Relaxed point defects in CdBe4Te5 (Pmn21)

Each is one defect in a periodic cell, named by the atoms that it adds and removes. Nearby atoms may have rearranged, and its site needn't be the most stable one. Unless it was free, the lattice is the bulk crystal's, which may come from another functional.

One interstitial H atom (Be64Cd16HTe80, charge +1), loosely relaxed in r2SCAN:
161
Lattice="-8.1941 0 5.7395 8.1941 0 5.7395 0 42.1339 0" pbc="T T T"
Te 0.103 40.933 0.775
Te 0.002 4.026 1.037
Te -0.003 8.151 1.436
Te 0.001 12.127 1.422
Te 0 16.1 1.418
Te 0 20.072 1.419
Te 0.001 24.044 1.419
Te 0.004 28.013 1.424
Te 0.006 31.973 1.431
Te 0.008 35.85 1.474
Cd -2.085 3.946 2.847
Be -2.05 8.206 2.826
Be 2.049 8.203 2.825
Be -2.047 12.149 2.836
Be 2.051 12.148 2.836
Be -2.047 16.108 2.835
Be 2.05 16.108 2.835
Be -2.048 20.075 2.835
Be 2.05 20.075 2.835
Be -2.047 24.041 2.836
Be 2.051 24.041 2.836
Be -2.044 28.01 2.839
Be 2.053 28.01 2.84
Be -2.043 31.981 2.844
Be 2.056 31.983 2.844
Be -2.051 35.907 2.801
Be 2.06 35.92 2.812
Cd 2.069 3.925 2.872
Cd -2.075 40.75 3.125
Cd 1.916 40.763 3.066
Te -1.978 1.285 3.864
Te 2.048 1.285 3.91
Te -2.015 38.106 3.926
Te 2.053 38.122 3.927
Te -6.139 6.296 4.341
Te -2.049 6.281 4.334
Te 2.049 6.278 4.333
Te 6.143 6.281 4.332
Te -2.049 10.161 4.294
Te 2.049 10.16 4.293
Te -2.048 14.119 4.291
Te 2.049 14.119 4.291
Te -2.048 18.088 4.288
Te 2.049 18.088 4.287
Te -2.048 22.06 4.289
Te 2.049 22.06 4.289
Te -2.045 26.033 4.29
Te 2.052 26.032 4.29
Te -2.044 30.007 4.296
Te 2.053 30.007 4.295
Te -6.132 33.979 4.318
Te -2.044 33.986 4.314
Te 2.056 33.987 4.312
Te 6.148 33.984 4.317
Cd -4.125 1.368 5.627
Cd 4.154 1.367 5.711
Be -4.095 6.205 5.685
Be 0 6.228 5.679
Be 4.102 6.219 5.676
Be -4.095 10.147 5.709
Be 4.098 10.15 5.708
Be 0.002 10.156 5.707
Be -4.096 14.12 5.706
Be 0.002 14.123 5.706
Be 4.098 14.121 5.706
Be -4.096 18.089 5.705
Be 0.001 18.09 5.705
Be 4.098 18.089 5.705
Be -4.095 22.056 5.705
Be 0.002 22.056 5.705
Be 4.099 22.055 5.705
Be -4.092 26.023 5.707
Be 0.005 26.022 5.707
Be 4.102 26.022 5.707
Be -4.091 29.985 5.712
Be 0.006 29.979 5.711
Be 4.103 29.982 5.711
Be -4.087 33.933 5.71
Be 0.007 33.918 5.702
Be 4.105 33.923 5.703
Cd 0.024 1.521 5.781
Cd 0.025 38.146 5.803
Cd 4.135 38.228 5.755
Cd -4.095 38.25 5.767
H 6.544 40.925 6.514
Te -0.053 40.874 6.569
Te -4.113 3.964 6.717
Te 4.09 3.991 6.719
Te -4.352 40.885 6.747
Te -0.025 4.076 6.837
Te 4.182 40.855 6.789
Te -4.095 8.144 7.179
Te 4.095 8.15 7.176
Te 0 8.161 7.174
Te -4.096 12.125 7.161
Te 0.002 12.13 7.161
Te 4.098 12.127 7.16
Te -4.097 16.099 7.158
Te 0 16.101 7.158
Te 4.098 16.099 7.158
Te -4.097 20.072 7.158
Te 0 20.073 7.158
Te 4.097 20.072 7.158
Te -4.095 24.044 7.158
Te 0.002 24.044 7.159
Te 4.098 24.044 7.158
Te -4.093 28.014 7.164
Te 0.005 28.011 7.163
Te 4.101 28.013 7.164
Te -4.089 31.976 7.172
Te 0.007 31.966 7.17
Te 4.102 31.971 7.171
Te 0.003 35.813 7.241
Te -4.088 35.872 7.208
Te 4.105 35.854 7.196
Cd -2.121 40.72 8.407
Cd 1.944 40.669 8.465
Cd -2.124 3.909 8.635
Cd 2.082 3.96 8.614
Be -2.047 8.205 8.566
Be 2.05 8.213 8.564
Be -2.046 12.149 8.576
Be 2.051 12.151 8.576
Be -2.047 16.108 8.575
Be 2.05 16.109 8.575
Be -2.047 20.075 8.575
Be 2.05 20.075 8.575
Be -2.046 24.041 8.575
Be 2.051 24.04 8.576
Be -2.043 28.01 8.579
Be 2.054 28.009 8.58
Be -2.04 31.983 8.585
Be 2.056 31.979 8.587
Be -2.051 35.932 8.576
Be 2.066 35.905 8.558
Te 2.121 1.235 9.395
Te -2.058 1.215 9.522
Te 2.088 38.115 9.606
Te -2.036 38.167 9.611
Te -2.049 10.16 10.034
Te 2.049 10.164 10.035
Te -2.048 14.119 10.03
Te 2.049 14.121 10.031
Te -2.048 18.088 10.027
Te 2.049 18.088 10.027
Te -2.048 22.06 10.028
Te 2.049 22.059 10.029
Te -2.045 26.033 10.03
Te 2.053 26.032 10.03
Te -2.044 30.007 10.035
Te 2.053 30.004 10.037
Cd 0.087 1.59 11.202
Be 0.001 6.218 11.417
Be 0 10.151 11.448
Be 0.001 14.121 11.446
Be 0.001 18.09 11.444
Be 0.002 22.056 11.445
Be 0.004 26.022 11.447
Be 0.008 33.924 11.441
Cd 0.034 38.158 11.44
Be 0.005 29.982 11.451

One interstitial H atom (Be64Cd16HTe80, charge -1), relaxed in r2SCAN:
161
Lattice="-8.1941 0 5.7395 8.1941 0 5.7395 0 42.1339 0" pbc="T T T"
Te 0.056 40.739 0.943
Te 0.018 4.098 1.042
Te -0.002 8.183 1.425
Te 0 12.149 1.432
Te -0.001 16.122 1.436
Te 0 20.074 1.449
Te 0 24.032 1.44
Te 0 27.98 1.439
Te -0.001 31.931 1.427
Te -0.002 35.805 1.443
Cd -2.046 40.39 2.691
Be -2.048 8.229 2.823
Be 2.044 8.205 2.823
Be -2.048 31.955 2.844
Be 2.047 31.979 2.846
Be -2.049 35.885 2.798
Be 2.04 35.928 2.798
Cd 2.083 41 2.832
Cd 2.09 3.766 2.88
Cd -2.055 4.064 2.886
Be -2.048 12.167 2.85
Be 2.048 12.153 2.853
Be -2.048 16.113 2.855
Be 2.049 16.11 2.855
Be -2.048 20.074 2.867
Be 2.049 20.073 2.867
Be -2.048 24.032 2.858
Be 2.049 24.034 2.858
Be -2.048 27.994 2.858
Be 2.048 28.002 2.86
Te -2.054 1.223 2.999
Te 2.027 38.17 3.74
Te -2.055 37.959 4.016
Te 2.034 1.309 4.228
Te 2.05 6.272 4.271
Te 6.147 6.292 4.312
Te -2.049 10.206 4.299
Te 2.046 10.185 4.299
Te -6.145 14.143 4.31
Te -2.048 14.15 4.311
Te 2.048 14.143 4.31
Te 6.145 14.145 4.31
Te -6.145 18.091 4.311
Te -2.049 18.094 4.311
Te 2.049 18.092 4.311
Te 6.145 18.091 4.311
Te -6.146 22.056 4.315
Te -2.049 22.056 4.315
Te 2.048 22.057 4.315
Te 6.145 22.056 4.315
Te -6.145 26.008 4.309
Te -2.049 26.005 4.309
Te 2.048 26.009 4.308
Te 6.145 26.008 4.308
Te -6.146 29.98 4.304
Te -2.049 29.967 4.306
Te 2.047 29.982 4.305
Te 6.145 29.978 4.304
Te -2.051 33.922 4.299
Te -6.144 33.955 4.304
Te 2.046 33.956 4.303
Te -2.05 6.371 4.375
Cd -3.618 1.373 5.491
Cd -0.464 1.379 5.493
Be 4.076 6.242 5.647
Be -4.13 6.223 5.688
Be 0.033 6.233 5.685
Be -4.097 10.155 5.717
Be 0.002 10.156 5.717
Be 4.098 10.157 5.713
Be -4.096 14.127 5.73
Be 0.001 14.128 5.731
Be 4.097 14.127 5.729
Be -4.096 18.096 5.73
Be 0.001 18.097 5.729
Be 4.098 18.097 5.729
Be -4.096 22.051 5.734
Be 0.001 22.051 5.734
Be 4.098 22.05 5.734
Be -4.096 26.014 5.727
Be 0.001 26.012 5.727
Be 4.097 26.012 5.726
Be -4.097 29.964 5.724
Be 0.001 29.965 5.725
Be 4.097 29.964 5.723
Be -4.098 33.905 5.698
Be 0 33.904 5.695
Be 4.099 33.902 5.692
Cd 3.996 38.131 5.666
Cd 0.117 38.186 5.748
Cd -4.22 38.196 5.76
Cd 4.396 1.373 5.949
Cd 7.938 1.38 5.879
H -2.036 1.327 6.513
Te -4.121 40.808 6.64
Te 0.028 40.796 6.63
Te -4.116 4.034 6.693
Te 0.015 4.049 6.695
Te 4.048 40.715 6.678
Te 4.074 4.114 6.774
Te -4.108 8.187 7.174
Te 0.009 8.19 7.176
Te 4.096 8.188 7.166
Te -4.098 12.15 7.173
Te 0 12.151 7.173
Te 4.096 12.151 7.172
Te -4.098 16.122 7.177
Te 0 16.123 7.177
Te 4.097 16.122 7.175
Te -4.098 20.075 7.189
Te -0.001 20.074 7.188
Te 4.096 20.074 7.189
Te -4.097 24.033 7.179
Te 0 24.032 7.179
Te 4.096 24.032 7.179
Te -4.098 27.981 7.181
Te 0.001 27.98 7.18
Te 4.097 27.979 7.179
Te -4.098 31.931 7.169
Te 0 31.932 7.169
Te 4.096 31.929 7.168
Te -4.107 35.804 7.195
Te 0.011 35.8 7.193
Te 4.095 35.797 7.186
Cd -2.043 40.658 8.445
Cd -2.053 3.928 8.534
Be -2.047 35.933 8.533
Be 2.054 35.927 8.541
Cd 2.007 3.775 8.61
Be -2.048 8.204 8.564
Be 2.053 8.205 8.564
Be -2.048 12.157 8.591
Be 2.05 12.154 8.593
Be -2.048 16.11 8.595
Be 2.05 16.109 8.595
Be -2.048 20.073 8.606
Be 2.049 20.073 8.606
Be -2.047 24.033 8.597
Be 2.049 24.033 8.598
Be -2.047 28 8.599
Be 2.05 28.001 8.599
Be -2.048 31.973 8.584
Be 2.049 31.978 8.586
Cd 2.014 40.976 8.559
Te -2.062 1.245 9.506
Te 2.065 38.163 9.495
Te -2.05 38.081 9.65
Te 2.079 1.301 9.929
Te 2.048 6.271 10.012
Te -2.048 10.19 10.035
Te 2.05 10.185 10.039
Te -2.049 33.951 10.033
Be 0.024 6.23 11.39
Be -0.002 33.905 11.432
Cd 0.088 38.151 11.414
Be 0 10.154 11.453
Be 0.001 14.126 11.469
Be 0.001 18.096 11.468
Be 0.001 22.051 11.473
Be 0.001 26.013 11.466
Be 0.001 29.965 11.462

One interstitial H atom (Be64Cd16HTe80, atomic moments summing to 0.5 μB), loosely relaxed in r2SCAN:
161
Lattice="-8.1941 0 5.7395 8.1941 0 5.7395 0 42.1339 0" pbc="T T T"
Te 0.117 40.921 0.331
Te 0.005 4.112 1.111
Te -0.002 8.181 1.43
Te 0.001 12.143 1.426
Te 0.002 16.114 1.425
Te 0.003 20.073 1.431
Te 0.003 24.038 1.426
Te 0.004 27.993 1.431
Te 0.004 31.943 1.429
Te 0.005 35.802 1.503
Be -2.051 8.222 2.826
Be 2.048 8.217 2.826
Be -2.048 12.16 2.841
Be 2.052 12.158 2.842
Be -2.046 16.114 2.843
Be 2.052 16.114 2.842
Be -2.045 20.078 2.847
Be 2.053 20.078 2.847
Be -2.044 24.036 2.844
Be 2.053 24.037 2.844
Be -2.045 28.004 2.849
Be 2.054 28.005 2.849
Be -2.045 31.969 2.846
Be 2.053 31.975 2.847
Be -2.069 35.89 2.819
Be 2.071 35.916 2.833
Cd 2.133 3.922 2.891
Cd -2.152 3.956 2.859
Cd 1.41 40.763 3.011
Cd -1.523 40.761 3.174
Te -2.036 1.348 3.867
Te 2.081 1.293 3.861
Te -2.053 38.059 3.926
Te 2.075 38.111 3.901
Te -6.135 6.323 4.332
Te -2.057 6.312 4.327
Te 2.051 6.305 4.327
Te 6.146 6.301 4.315
Te -2.049 10.186 4.295
Te 2.049 10.183 4.294
Te -2.047 14.136 4.297
Te 2.05 14.135 4.297
Te -2.046 18.094 4.295
Te 2.051 18.094 4.295
Te -6.142 22.059 4.302
Te -2.046 22.058 4.301
Te 2.052 22.059 4.301
Te -2.045 26.018 4.296
Te 2.052 26.018 4.296
Te -6.14 29.989 4.301
Te -2.045 29.988 4.3
Te 2.054 29.991 4.3
Te -2.051 33.947 4.312
Te -6.134 33.954 4.31
Te 2.054 33.956 4.312
Te 6.147 33.963 4.31
Cd -4.15 1.205 5.673
Cd 0.036 1.598 5.693
Be -4.097 6.197 5.684
Be -0.004 6.231 5.673
Be 4.107 6.204 5.666
Be -4.096 10.147 5.712
Be 4.098 10.148 5.71
Be 0.002 10.163 5.709
Be -4.095 14.125 5.714
Be 0.002 14.129 5.715
Be 4.1 14.125 5.714
Be -4.093 18.094 5.713
Be 0.004 18.095 5.712
Be 4.101 18.094 5.713
Be -4.093 22.055 5.718
Be 0.004 22.054 5.718
Be 4.101 22.055 5.718
Be -4.092 26.021 5.715
Be 0.005 26.017 5.713
Be 4.101 26.02 5.714
Be -4.091 29.982 5.719
Be 0.006 29.965 5.715
Be 4.103 29.98 5.718
Be -4.093 33.929 5.708
Be 0.001 33.901 5.703
Be 4.105 33.92 5.698
Cd 4.118 1.148 5.765
Cd 0.027 38.098 5.759
Cd -4.121 38.33 5.772
Cd 4.115 38.349 5.79
H 6.586 40.91 6.233
Te -0.028 40.874 6.479
Te 4.118 3.941 6.618
Te -4.121 3.935 6.652
Te -0.02 4.117 6.861
Te -4.43 40.847 6.968
Te 4.289 40.815 7.123
Te -4.097 8.156 7.177
Te 0.002 8.182 7.17
Te 4.098 8.157 7.172
Te -4.095 12.137 7.163
Te 0.002 12.144 7.165
Te 4.098 12.137 7.162
Te -4.094 16.11 7.165
Te 0.002 16.114 7.164
Te 4.099 16.111 7.164
Te -4.094 20.073 7.17
Te 0.003 20.072 7.17
Te 4.1 20.073 7.17
Te -4.093 24.039 7.167
Te 0.003 24.038 7.165
Te 4.1 24.039 7.166
Te -4.093 28.001 7.171
Te 0.004 27.992 7.172
Te 4.101 27.999 7.169
Te 0.004 31.936 7.169
Te -4.092 31.961 7.175
Te 4.101 31.958 7.173
Te -0.001 35.781 7.24
Te -4.103 35.873 7.175
Te 4.112 35.859 7.156
Cd -2.016 40.729 8.404
Be 2.082 35.882 8.533
Cd 1.816 40.712 8.546
Cd -2.169 3.913 8.611
Cd 2.161 4.009 8.558
Be -2.046 8.218 8.562
Be 2.053 8.228 8.564
Be -2.047 12.157 8.582
Be 2.052 12.163 8.581
Be -2.045 16.114 8.582
Be 2.052 16.115 8.582
Be -2.045 20.078 8.587
Be 2.053 20.078 8.587
Be -2.044 24.037 8.584
Be 2.053 24.036 8.583
Be -2.044 28.006 8.589
Be 2.055 28.004 8.589
Be -2.042 31.978 8.586
Be 2.054 31.971 8.587
Be -2.073 35.922 8.556
Te 2.121 1.327 9.391
Te -2.092 1.254 9.532
Te -2.064 38.134 9.603
Te 2.085 38.07 9.579
Te -2.048 10.181 10.035
Te 2.05 10.191 10.034
Te -2.047 14.135 10.036
Te 2.049 14.138 10.037
Te -2.046 18.094 10.035
Te 2.051 18.094 10.035
Te -2.046 22.059 10.041
Te -2.045 26.019 10.036
Te 2.053 26.018 10.036
Te -2.045 29.993 10.039
Cd 0.068 1.764 11.154
Be 0.001 6.232 11.411
Be 0.001 10.163 11.448
Be 0.007 33.911 11.443
Cd 0.027 38.048 11.401
Be 0.002 14.128 11.455
Be 0.004 18.095 11.452
Be 0.004 22.054 11.457
Be 0.005 26.017 11.453
Be 0.005 29.969 11.455
